Relaxed surfaces of La3SbC (Cmcm)

Miller indices refer to the conventional cell with roughly a = 3.9 Å, b = 13.4 Å, c = 10.2 Å. A slab's termination, or an adsorbate's site, needn't be the most stable one. Unless it was free, the lattice is the bulk crystal's, which may come from another functional.

A (131) slab (16 C, 48 La and 16 Sb atoms, net moment 21.2 μB), relaxed in r2SCAN:
80
Lattice="11.3343 0 0 -4.55 17.375 0 0 0 27.1502" pbc="T T F"
La -0.361 3.096 8.432
La -3.045 11.764 8.443
La 2.674 0.041 9.021
Sb 1.2 5.842 8.997
La 0.392 8.911 8.982
La 3.934 7.806 9.095
La 1.716 16.382 9.124
Sb 6.589 5.57 9.18
Sb -1.117 14.154 9.239
Sb 4.521 14.29 9.158
C 1.424 2.023 9.41
La 3.51 3.6 9.503
C 4.882 0.95 9.611
La 7.242 2.425 9.605
C 2.507 9.781 9.646
La 4.908 11.118 9.749
La 1.56 12.436 9.678
La 10.149 0.155 10.243
La 7.726 8.735 10.198
C 9.626 2.72 10.537
C 7.446 11.382 10.565
La 9.407 5.286 11.094
La 7.165 13.948 11.18
La 0.919 2.61 11.814
La -1.338 11.479 11.806
C 3.3 3.862 12.026
Sb -0.638 8.218 11.965
La 4.578 1.403 12.051
Sb 5.071 8.27 12.128
C 1.084 12.586 12.141
Sb -2.843 16.762 12.127
Sb 2.88 16.966 12.072
La 2.191 6.22 12.235
La 2.301 10.114 12.158
La 0.013 14.937 12.315
La 5.782 5.031 12.381
La 3.611 13.707 12.441
La 8.612 2.535 13.169
La 6.347 11.219 13.258
C 8.282 5.156 13.493
C 6.045 13.815 13.657
La 7.98 7.753 13.892
La 5.715 16.437 13.981
La -0.619 5.264 14.709
La 2.98 4.034 14.835
La -2.789 13.941 14.769
La 0.802 12.751 14.916
Sb 5.836 2.209 15.023
C 1.909 6.385 15.009
La 0.691 8.857 14.992
Sb -2.078 10.701 15.022
La 2.965 0.194 15.1
Sb 0.112 2.006 15.078
C -0.307 15.11 15.124
Sb 3.631 10.753 15.185
La 4.331 7.493 15.344
La 2.073 16.361 15.336
La 7.162 5.024 15.97
La 4.92 13.685 16.056
C 6.881 7.589 16.585
C 4.701 16.251 16.614
La 8.727 1.441 16.907
La 6.601 10.237 16.952
La -1.915 7.853 17.402
C 2.66 0.646 17.539
La 1.433 6.535 17.472
C 0.485 9.191 17.504
La -4.25 16.547 17.545
La -0.517 15.372 17.647
C 1.568 16.948 17.741
Sb 4.11 4.817 17.912
La 1.277 2.59 18.027
Sb 9.806 4.681 17.993
Sb 7.738 13.401 17.97
La 4.868 1.555 18.129
La -0.941 11.165 18.055
La 2.6 10.06 18.168
Sb 1.792 13.129 18.153
La 6.038 7.207 18.707
La 3.354 15.876 18.718

A (130) slab (8 C, 24 La and 8 Sb atoms, net moment 1 μB), relaxed in r2SCAN:
40
Lattice="8.9804 0 0 0 10.5488 0 0 0 26.1633" pbc="T T F"
Sb 2.448 7.912 7.856
La 8.532 5.878 8.282
La 8.532 9.945 8.282
La 5.693 7.912 8.393
La 3.51 0.382 8.991
Sb 1.006 2.637 8.985
La 6.688 2.637 9.039
La 3.51 4.893 8.991
C 6.247 5.281 8.992
C 6.247 10.542 8.992
Sb 8.45 7.912 10.867
La 2.822 7.912 11.184
C 3.235 0.072 11.439
C 3.235 5.203 11.439
La 5.95 5.717 11.381
La 5.95 10.106 11.381
La 0.768 0.492 11.762
La 0.768 4.782 11.762
La 3.771 2.637 12.003
Sb 7.157 2.637 12.264
Sb 5.428 7.912 13.899
La 8.813 7.912 14.16
La 2.837 5.767 14.401
La 2.837 10.057 14.401
C 0.369 5.346 14.724
C 0.369 10.477 14.724
La 6.634 0.443 14.782
La 6.634 4.831 14.782
La 0.783 2.637 14.98
Sb 4.135 2.637 15.296
La 5.897 7.912 17.125
C 6.338 0.006 17.172
C 6.338 5.268 17.172
La 0.094 5.656 17.172
Sb 2.598 7.912 17.178
La 0.094 10.167 17.172
La 6.892 2.637 17.77
La 4.053 0.604 17.881
La 4.053 4.67 17.881
Sb 1.156 2.637 18.308
